Relaxed structures from a DFT study of Ir(CH3NC(CH3)NCH2)(CO)2 adsorbed on Ir(111)

They can include metastable forms and reference structures, such as a clean host or a free molecule. Learned potentials proposed many of the starting structures, and made any amorphous part.

A slab (C6H8Ir151N2O2), relaxed in rev-vdW-DF2 with the first 100 atoms held:
169
Lattice="13.643 0 0 -6.8215 11.8152 0 0 0 30" pbc="T T F"
Ir 1.364 0.788 6
Ir 4.093 0.788 6
Ir 6.821 0.788 6
Ir 9.55 0.788 6
Ir 12.279 0.788 6
Ir 0 3.151 6
Ir 2.729 3.151 6
Ir 5.457 3.151 6
Ir 8.186 3.151 6
Ir 10.914 3.151 6
Ir -1.364 5.514 6
Ir 1.364 5.514 6
Ir 4.093 5.514 6
Ir 6.822 5.514 6
Ir 9.55 5.514 6
Ir -2.729 7.877 6
Ir 0 7.877 6
Ir 2.729 7.877 6
Ir 5.457 7.877 6
Ir 8.186 7.877 6
Ir -4.093 10.24 6
Ir -1.364 10.24 6
Ir 1.364 10.24 6
Ir 4.093 10.24 6
Ir 6.822 10.24 6
Ir 0 0 8.228
Ir 2.729 0 8.228
Ir 5.457 0 8.228
Ir 8.186 0 8.228
Ir 10.914 0 8.228
Ir -1.364 2.363 8.228
Ir 1.364 2.363 8.228
Ir 4.093 2.363 8.228
Ir 6.822 2.363 8.228
Ir 9.55 2.363 8.228
Ir -2.729 4.726 8.228
Ir 0 4.726 8.228
Ir 2.729 4.726 8.228
Ir 5.457 4.726 8.228
Ir 8.186 4.726 8.228
Ir -4.093 7.089 8.228
Ir -1.364 7.089 8.228
Ir 1.364 7.089 8.228
Ir 4.093 7.089 8.228
Ir 6.821 7.089 8.228
Ir -5.457 9.452 8.228
Ir -2.729 9.452 8.228
Ir 0 9.452 8.228
Ir 2.729 9.452 8.228
Ir 5.457 9.452 8.228
Ir 0 1.575 10.456
Ir 2.729 1.575 10.456
Ir 5.457 1.575 10.456
Ir 8.186 1.575 10.456
Ir 10.914 1.575 10.456
Ir -1.364 3.938 10.456
Ir 1.364 3.938 10.456
Ir 4.093 3.938 10.456
Ir 6.822 3.938 10.456
Ir 9.55 3.938 10.456
Ir -2.729 6.301 10.456
Ir 0 6.301 10.456
Ir 2.729 6.301 10.456
Ir 5.457 6.301 10.456
Ir 8.186 6.301 10.456
Ir -4.093 8.665 10.456
Ir -1.364 8.665 10.456
Ir 1.364 8.665 10.456
Ir 4.093 8.665 10.456
Ir 6.821 8.665 10.456
Ir -5.457 11.027 10.456
Ir -2.729 11.027 10.456
Ir 0 11.027 10.456
Ir 2.729 11.027 10.456
Ir 5.457 11.027 10.456
Ir 1.364 0.788 12.684
Ir 4.093 0.788 12.684
Ir 6.821 0.788 12.684
Ir 9.55 0.788 12.684
Ir 12.279 0.788 12.684
Ir 0 3.151 12.684
Ir 2.729 3.151 12.684
Ir 5.457 3.151 12.684
Ir 8.186 3.151 12.684
Ir 10.914 3.151 12.684
Ir -1.364 5.514 12.684
Ir 1.364 5.514 12.684
Ir 4.093 5.514 12.684
Ir 6.822 5.514 12.684
Ir 9.55 5.514 12.684
Ir -2.729 7.877 12.684
Ir 0 7.877 12.684
Ir 2.729 7.877 12.684
Ir 5.457 7.877 12.684
Ir 8.186 7.877 12.684
Ir -4.093 10.24 12.684
Ir -1.364 10.24 12.684
Ir 1.364 10.24 12.684
Ir 4.093 10.24 12.684
Ir 6.822 10.24 12.684
Ir 0.005 0 14.895
Ir 10.921 -0.001 14.891
Ir -1.356 2.362 14.898
Ir 1.369 2.362 14.897
Ir 4.095 2.363 14.9
Ir 6.822 2.368 14.904
Ir 9.553 2.365 14.895
Ir -2.721 4.728 14.901
Ir 0.012 4.72 14.911
Ir 2.731 4.716 14.899
Ir 8.183 4.732 14.9
Ir 5.455 4.752 14.928
Ir -4.089 7.087 14.907
Ir -1.342 7.076 14.93
Ir 1.365 7.088 14.892
Ir 4.079 7.085 14.925
Ir 6.803 7.079 14.923
Ir -5.455 9.446 14.901
Ir -2.715 9.446 14.898
Ir 0.031 9.436 14.942
Ir 2.719 9.446 14.917
Ir 5.457 9.441 14.903
Ir -4.087 11.813 14.895
Ir -1.358 11.809 14.893
Ir 1.367 11.813 14.895
Ir 0.002 1.569 17.077
Ir 2.728 1.566 17.079
Ir 5.461 1.565 17.085
Ir 8.189 1.579 17.081
Ir 10.919 1.582 17.083
Ir -1.393 3.919 17.078
Ir 4.107 3.889 17.073
Ir 6.84 3.928 17.083
Ir 9.552 3.939 17.083
Ir -2.725 6.298 17.085
Ir 2.69 6.269 17.126
Ir 8.202 6.299 17.086
Ir -4.084 8.672 17.087
Ir -1.39 8.675 17.087
Ir 4.13 8.731 17.076
Ir 6.853 8.692 17.084
Ir -5.45 11.03 17.082
Ir -2.728 11.03 17.085
Ir 5.471 11.042 17.083
Ir -0.01 11.054 17.08
Ir 2.747 11.063 17.071
Ir 1.366 3.893 17.167
Ir -0.017 6.33 17.155
Ir 1.375 8.707 17.198
Ir 5.469 6.288 17.309
N 1.352 6.089 18.773
C 1.363 4.662 19.123
N 1.637 8.389 19.213
C 5.43 6.103 19.296
Ir 3.798 7.361 19.314
H 0.452 4.378 19.67
H 2.277 4.385 19.673
C 1.671 7.093 19.744
H 1.94 10.407 19.686
C 1.452 9.525 20.123
O 6.01 5.534 20.159
H 0.374 9.74 20.219
C 4.361 8.214 20.872
C 1.2 6.802 21.145
H 1.881 9.336 21.115
H 0.096 6.85 21.176
H 1.511 5.793 21.44
O 4.736 8.786 21.808
H 1.605 7.507 21.877

A slab (C6H8Ir151N2O2), relaxed in rev-vdW-DF2 with the first 100 atoms held:
169
Lattice="13.643 0 0 -6.8215 11.8152 0 0 0 30" pbc="T T F"
Ir 1.364 0.788 6
Ir 4.093 0.788 6
Ir 6.821 0.788 6
Ir 9.55 0.788 6
Ir 12.279 0.788 6
Ir 0 3.151 6
Ir 2.729 3.151 6
Ir 5.457 3.151 6
Ir 8.186 3.151 6
Ir 10.914 3.151 6
Ir -1.364 5.514 6
Ir 1.364 5.514 6
Ir 4.093 5.514 6
Ir 6.822 5.514 6
Ir 9.55 5.514 6
Ir -2.729 7.877 6
Ir 0 7.877 6
Ir 2.729 7.877 6
Ir 5.457 7.877 6
Ir 8.186 7.877 6
Ir -4.093 10.24 6
Ir -1.364 10.24 6
Ir 1.364 10.24 6
Ir 4.093 10.24 6
Ir 6.822 10.24 6
Ir 0 0 8.228
Ir 2.729 0 8.228
Ir 5.457 0 8.228
Ir 8.186 0 8.228
Ir 10.914 0 8.228
Ir -1.364 2.363 8.228
Ir 1.364 2.363 8.228
Ir 4.093 2.363 8.228
Ir 6.822 2.363 8.228
Ir 9.55 2.363 8.228
Ir -2.729 4.726 8.228
Ir 0 4.726 8.228
Ir 2.729 4.726 8.228
Ir 5.457 4.726 8.228
Ir 8.186 4.726 8.228
Ir -4.093 7.089 8.228
Ir -1.364 7.089 8.228
Ir 1.364 7.089 8.228
Ir 4.093 7.089 8.228
Ir 6.821 7.089 8.228
Ir -5.457 9.452 8.228
Ir -2.729 9.452 8.228
Ir 0 9.452 8.228
Ir 2.729 9.452 8.228
Ir 5.457 9.452 8.228
Ir 0 1.575 10.456
Ir 2.729 1.575 10.456
Ir 5.457 1.575 10.456
Ir 8.186 1.575 10.456
Ir 10.914 1.575 10.456
Ir -1.364 3.938 10.456
Ir 1.364 3.938 10.456
Ir 4.093 3.938 10.456
Ir 6.822 3.938 10.456
Ir 9.55 3.938 10.456
Ir -2.729 6.301 10.456
Ir 0 6.301 10.456
Ir 2.729 6.301 10.456
Ir 5.457 6.301 10.456
Ir 8.186 6.301 10.456
Ir -4.093 8.665 10.456
Ir -1.364 8.665 10.456
Ir 1.364 8.665 10.456
Ir 4.093 8.665 10.456
Ir 6.821 8.665 10.456
Ir -5.457 11.027 10.456
Ir -2.729 11.027 10.456
Ir 0 11.027 10.456
Ir 2.729 11.027 10.456
Ir 5.457 11.027 10.456
Ir 1.364 0.788 12.684
Ir 4.093 0.788 12.684
Ir 6.821 0.788 12.684
Ir 9.55 0.788 12.684
Ir 12.279 0.788 12.684
Ir 0 3.151 12.684
Ir 2.729 3.151 12.684
Ir 5.457 3.151 12.684
Ir 8.186 3.151 12.684
Ir 10.914 3.151 12.684
Ir -1.364 5.514 12.684
Ir 1.364 5.514 12.684
Ir 4.093 5.514 12.684
Ir 6.822 5.514 12.684
Ir 9.55 5.514 12.684
Ir -2.729 7.877 12.684
Ir 0 7.877 12.684
Ir 2.729 7.877 12.684
Ir 5.457 7.877 12.684
Ir 8.186 7.877 12.684
Ir -4.093 10.24 12.684
Ir -1.364 10.24 12.684
Ir 1.364 10.24 12.684
Ir 4.093 10.24 12.684
Ir 6.822 10.24 12.684
Ir 13.638 -0.001 14.897
Ir 1.358 2.367 14.895
Ir 4.094 2.358 14.902
Ir 6.823 2.356 14.9
Ir 9.548 2.361 14.906
Ir 12.275 2.367 14.899
Ir -2.725 4.736 14.918
Ir 0 4.744 14.928
Ir 2.726 4.726 14.9
Ir 5.459 4.724 14.897
Ir 8.188 4.725 14.9
Ir -4.082 7.085 14.913
Ir -1.356 7.095 14.925
Ir 1.36 7.09 14.91
Ir 4.091 7.091 14.895
Ir 6.822 7.09 14.9
Ir -5.447 9.445 14.907
Ir -2.708 9.448 14.912
Ir 0.019 9.455 14.906
Ir 2.72 9.451 14.906
Ir 5.453 9.453 14.9
Ir -4.094 11.814 14.894
Ir -1.351 11.806 14.914
Ir 1.358 11.805 14.914
Ir 4.084 11.812 14.904
Ir -0.007 1.572 17.085
Ir 2.715 1.581 17.084
Ir 5.449 1.595 17.085
Ir 8.184 1.583 17.089
Ir 10.908 1.568 17.09
Ir -1.375 3.911 17.086
Ir 1.366 3.921 17.077
Ir 4.092 3.932 17.085
Ir 6.817 3.937 17.084
Ir 9.543 3.934 17.09
Ir -2.765 6.269 17.131
Ir 0.008 6.285 17.149
Ir 2.765 6.28 17.074
Ir 5.46 6.299 17.084
Ir 8.163 6.301 17.084
Ir -4.121 8.675 17.09
Ir -1.374 8.718 17.126
Ir 4.097 8.664 17.079
Ir 6.813 8.665 17.087
Ir -5.481 11.036 17.084
Ir 2.728 11.026 17.084
Ir 5.447 11.028 17.085
Ir -2.781 11.056 17.061
Ir 1.392 8.621 17.181
Ir -0.024 11.061 17.201
C 0.612 8.248 19.125
N -0.64 9.025 19.123
N 0.036 6.859 19.172
C -0.5 10.465 19.2
Ir -1.984 7.432 19.522
H -1.447 10.914 19.529
H 1.738 5.753 19.811
H 0.322 10.771 19.86
H 0.169 4.93 19.978
C 0.679 5.896 20.082
C -3.577 8.288 20.054
H 1.992 9.593 20.102
H 2.428 7.893 20.229
C 1.578 8.587 20.241
C -2.508 5.912 20.456
O -4.469 8.814 20.564
O -2.798 4.96 21.045
H 0.603 6.239 21.125
H 1.075 8.534 21.224

A slab (C6H8Ir151N2O2), relaxed in rev-vdW-DF2 with the first 100 atoms held:
169
Lattice="13.643 0 0 -6.8215 11.8152 0 0 0 30" pbc="T T F"
Ir 1.364 0.788 6
Ir 4.093 0.788 6
Ir 6.821 0.788 6
Ir 9.55 0.788 6
Ir 12.279 0.788 6
Ir 0 3.151 6
Ir 2.729 3.151 6
Ir 5.457 3.151 6
Ir 8.186 3.151 6
Ir 10.914 3.151 6
Ir -1.364 5.514 6
Ir 1.364 5.514 6
Ir 4.093 5.514 6
Ir 6.822 5.514 6
Ir 9.55 5.514 6
Ir -2.729 7.877 6
Ir 0 7.877 6
Ir 2.729 7.877 6
Ir 5.457 7.877 6
Ir 8.186 7.877 6
Ir -4.093 10.24 6
Ir -1.364 10.24 6
Ir 1.364 10.24 6
Ir 4.093 10.24 6
Ir 6.822 10.24 6
Ir 0 0 8.228
Ir 2.729 0 8.228
Ir 5.457 0 8.228
Ir 8.186 0 8.228
Ir 10.914 0 8.228
Ir -1.364 2.363 8.228
Ir 1.364 2.363 8.228
Ir 4.093 2.363 8.228
Ir 6.822 2.363 8.228
Ir 9.55 2.363 8.228
Ir -2.729 4.726 8.228
Ir 0 4.726 8.228
Ir 2.729 4.726 8.228
Ir 5.457 4.726 8.228
Ir 8.186 4.726 8.228
Ir -4.093 7.089 8.228
Ir -1.364 7.089 8.228
Ir 1.364 7.089 8.228
Ir 4.093 7.089 8.228
Ir 6.821 7.089 8.228
Ir -5.457 9.452 8.228
Ir -2.729 9.452 8.228
Ir 0 9.452 8.228
Ir 2.729 9.452 8.228
Ir 5.457 9.452 8.228
Ir 0 1.575 10.456
Ir 2.729 1.575 10.456
Ir 5.457 1.575 10.456
Ir 8.186 1.575 10.456
Ir 10.914 1.575 10.456
Ir -1.364 3.938 10.456
Ir 1.364 3.938 10.456
Ir 4.093 3.938 10.456
Ir 6.822 3.938 10.456
Ir 9.55 3.938 10.456
Ir -2.729 6.301 10.456
Ir 0 6.301 10.456
Ir 2.729 6.301 10.456
Ir 5.457 6.301 10.456
Ir 8.186 6.301 10.456
Ir -4.093 8.665 10.456
Ir -1.364 8.665 10.456
Ir 1.364 8.665 10.456
Ir 4.093 8.665 10.456
Ir 6.821 8.665 10.456
Ir -5.457 11.027 10.456
Ir -2.729 11.027 10.456
Ir 0 11.027 10.456
Ir 2.729 11.027 10.456
Ir 5.457 11.027 10.456
Ir 1.364 0.788 12.684
Ir 4.093 0.788 12.684
Ir 6.821 0.788 12.684
Ir 9.55 0.788 12.684
Ir 12.279 0.788 12.684
Ir 0 3.151 12.684
Ir 2.729 3.151 12.684
Ir 5.457 3.151 12.684
Ir 8.186 3.151 12.684
Ir 10.914 3.151 12.684
Ir -1.364 5.514 12.684
Ir 1.364 5.514 12.684
Ir 4.093 5.514 12.684
Ir 6.822 5.514 12.684
Ir 9.55 5.514 12.684
Ir -2.729 7.877 12.684
Ir 0 7.877 12.684
Ir 2.729 7.877 12.684
Ir 5.457 7.877 12.684
Ir 8.186 7.877 12.684
Ir -4.093 10.24 12.684
Ir -1.364 10.24 12.684
Ir 1.364 10.24 12.684
Ir 4.093 10.24 12.684
Ir 6.822 10.24 12.684
Ir -1.362 2.363 14.893
Ir 1.371 2.363 14.895
Ir 4.097 2.362 14.897
Ir 6.824 2.363 14.896
Ir 9.553 2.362 14.893
Ir -2.729 4.731 14.901
Ir 0.004 4.728 14.897
Ir 2.736 4.725 14.899
Ir 5.46 4.724 14.898
Ir 8.186 4.729 14.902
Ir -4.098 7.114 14.936
Ir -1.366 7.093 14.898
Ir 1.373 7.09 14.901
Ir 4.108 7.086 14.911
Ir 6.823 7.093 14.92
Ir -2.744 9.441 14.926
Ir 2.75 9.44 14.934
Ir 5.463 9.449 14.896
Ir 8.168 9.436 14.944
Ir 0.004 9.452 14.904
Ir -6.81 11.811 14.905
Ir -4.093 11.801 14.908
Ir -1.365 11.81 14.898
Ir 1.368 11.812 14.895
Ir 4.099 11.813 14.896
Ir 0.004 1.593 17.079
Ir 2.736 1.589 17.086
Ir 5.465 1.576 17.084
Ir 8.19 1.577 17.084
Ir 10.908 1.588 17.086
Ir -1.357 3.936 17.079
Ir 1.367 3.941 17.083
Ir 4.092 3.929 17.078
Ir 6.822 3.928 17.079
Ir 9.552 3.929 17.083
Ir 8.198 6.246 17.082
Ir -2.702 6.272 17.079
Ir 0.005 6.301 17.086
Ir 2.699 6.282 17.076
Ir -1.33 8.665 17.083
Ir 1.372 8.662 17.085
Ir 4.091 8.693 17.145
Ir 0.009 11.034 17.086
Ir 2.72 11.048 17.081
Ir -5.455 11.094 17.081
Ir -2.692 11.059 17.081
Ir 5.443 11.095 17.061
Ir 5.452 6.252 17.16
Ir 6.776 8.661 17.246
Ir -4.05 8.635 17.299
N 5.393 8.395 18.828
C 5.362 6.946 19.13
C -3.974 8.312 19.223
Ir -5.53 9.714 19.291
H 4.431 6.654 19.639
H 6.248 6.663 19.72
C 5.264 9.313 19.888
O -3.501 7.709 20.122
N 6.276 10.094 20.161
H 3.343 8.483 20.316
H 3.404 10.246 20.385
C -4.545 10.736 20.495
C 3.964 9.329 20.631
H 13.418 0.274 20.688
C 6.125 11.195 21.117
O -3.911 11.43 21.171
H 5.071 11.419 21.32
H 4.12 9.296 21.719
H 6.638 10.943 22.057

A slab (C6H8Ir151N2O2), relaxed in rev-vdW-DF2 with the first 100 atoms held:
169
Lattice="13.643 0 0 -6.8215 11.8152 0 0 0 30" pbc="T T F"
Ir 1.364 0.788 6
Ir 4.093 0.788 6
Ir 6.821 0.788 6
Ir 9.55 0.788 6
Ir 12.279 0.788 6
Ir 0 3.151 6
Ir 2.729 3.151 6
Ir 5.457 3.151 6
Ir 8.186 3.151 6
Ir 10.914 3.151 6
Ir -1.364 5.514 6
Ir 1.364 5.514 6
Ir 4.093 5.514 6
Ir 6.822 5.514 6
Ir 9.55 5.514 6
Ir -2.729 7.877 6
Ir 0 7.877 6
Ir 2.729 7.877 6
Ir 5.457 7.877 6
Ir 8.186 7.877 6
Ir -4.093 10.24 6
Ir -1.364 10.24 6
Ir 1.364 10.24 6
Ir 4.093 10.24 6
Ir 6.822 10.24 6
Ir 0 0 8.228
Ir 2.729 0 8.228
Ir 5.457 0 8.228
Ir 8.186 0 8.228
Ir 10.914 0 8.228
Ir -1.364 2.363 8.228
Ir 1.364 2.363 8.228
Ir 4.093 2.363 8.228
Ir 6.822 2.363 8.228
Ir 9.55 2.363 8.228
Ir -2.729 4.726 8.228
Ir 0 4.726 8.228
Ir 2.729 4.726 8.228
Ir 5.457 4.726 8.228
Ir 8.186 4.726 8.228
Ir -4.093 7.089 8.228
Ir -1.364 7.089 8.228
Ir 1.364 7.089 8.228
Ir 4.093 7.089 8.228
Ir 6.821 7.089 8.228
Ir -5.457 9.452 8.228
Ir -2.729 9.452 8.228
Ir 0 9.452 8.228
Ir 2.729 9.452 8.228
Ir 5.457 9.452 8.228
Ir 0 1.575 10.456
Ir 2.729 1.575 10.456
Ir 5.457 1.575 10.456
Ir 8.186 1.575 10.456
Ir 10.914 1.575 10.456
Ir -1.364 3.938 10.456
Ir 1.364 3.938 10.456
Ir 4.093 3.938 10.456
Ir 6.822 3.938 10.456
Ir 9.55 3.938 10.456
Ir -2.729 6.301 10.456
Ir 0 6.301 10.456
Ir 2.729 6.301 10.456
Ir 5.457 6.301 10.456
Ir 8.186 6.301 10.456
Ir -4.093 8.665 10.456
Ir -1.364 8.665 10.456
Ir 1.364 8.665 10.456
Ir 4.093 8.665 10.456
Ir 6.821 8.665 10.456
Ir -5.457 11.027 10.456
Ir -2.729 11.027 10.456
Ir 0 11.027 10.456
Ir 2.729 11.027 10.456
Ir 5.457 11.027 10.456
Ir 1.364 0.788 12.684
Ir 4.093 0.788 12.684
Ir 6.821 0.788 12.684
Ir 9.55 0.788 12.684
Ir 12.279 0.788 12.684
Ir 0 3.151 12.684
Ir 2.729 3.151 12.684
Ir 5.457 3.151 12.684
Ir 8.186 3.151 12.684
Ir 10.914 3.151 12.684
Ir -1.364 5.514 12.684
Ir 1.364 5.514 12.684
Ir 4.093 5.514 12.684
Ir 6.822 5.514 12.684
Ir 9.55 5.514 12.684
Ir -2.729 7.877 12.684
Ir 0 7.877 12.684
Ir 2.729 7.877 12.684
Ir 5.457 7.877 12.684
Ir 8.186 7.877 12.684
Ir -4.093 10.24 12.684
Ir -1.364 10.24 12.684
Ir 1.364 10.24 12.684
Ir 4.093 10.24 12.684
Ir 6.822 10.24 12.684
Ir -0.002 0.021 14.929
Ir 2.726 0.002 14.902
Ir 5.461 -0.001 14.895
Ir 8.196 0.001 14.897
Ir 10.926 0.014 14.918
Ir -1.355 2.354 14.928
Ir 1.361 2.367 14.913
Ir 4.089 2.367 14.899
Ir 6.828 2.364 14.897
Ir 9.567 2.353 14.916
Ir -2.714 4.712 14.914
Ir 0.006 4.712 14.905
Ir 2.703 4.709 14.949
Ir 5.456 4.725 14.901
Ir 8.193 4.721 14.896
Ir -4.087 7.082 14.892
Ir -1.358 7.084 14.9
Ir 1.372 7.083 14.895
Ir 4.095 7.084 14.9
Ir 6.825 7.086 14.893
Ir -2.726 9.449 14.895
Ir -5.455 9.451 14.899
Ir 0.005 9.45 14.898
Ir 2.735 9.453 14.899
Ir 5.461 9.458 14.903
Ir 2.784 1.561 17.073
Ir 5.466 1.574 17.082
Ir 8.163 1.571 17.076
Ir 4.127 3.933 17.083
Ir 6.826 3.94 17.085
Ir -1.389 3.964 17.073
Ir 9.548 3.956 17.07
Ir -2.728 6.301 17.074
Ir 0.007 6.346 17.076
Ir 2.746 6.334 17.084
Ir 5.471 6.305 17.082
Ir 8.185 6.303 17.084
Ir -4.081 8.653 17.084
Ir -1.365 8.669 17.083
Ir 1.368 8.669 17.086
Ir 4.096 8.665 17.087
Ir 6.826 8.651 17.083
Ir -5.434 10.982 17.07
Ir -2.719 11.019 17.08
Ir 0.002 11.025 17.08
Ir 2.719 11.013 17.081
Ir 5.454 10.996 17.082
Ir 10.856 1.567 17.234
Ir 0.033 1.495 17.27
Ir 1.423 3.996 17.339
C 0.339 1.291 19.19
Ir -0.331 3.232 19.286
C 1.552 4.113 19.309
C 10.704 1.613 19.415
H 11.054 0.606 19.684
H 9.643 1.732 19.684
N 11.517 2.595 20.029
H -1.3 6.59 19.984
O 0.648 0.612 20.108
H 9.282 4.656 20.051
O 2.218 4.46 20.221
C 11.176 3.815 20.51
N -1.354 4.55 20.501
C 9.814 4.234 20.924
C -1.202 5.936 20.87
H 9.237 3.376 21.291
H -0.204 6.091 21.303
H -1.96 6.234 21.61
H 9.851 5.007 21.701
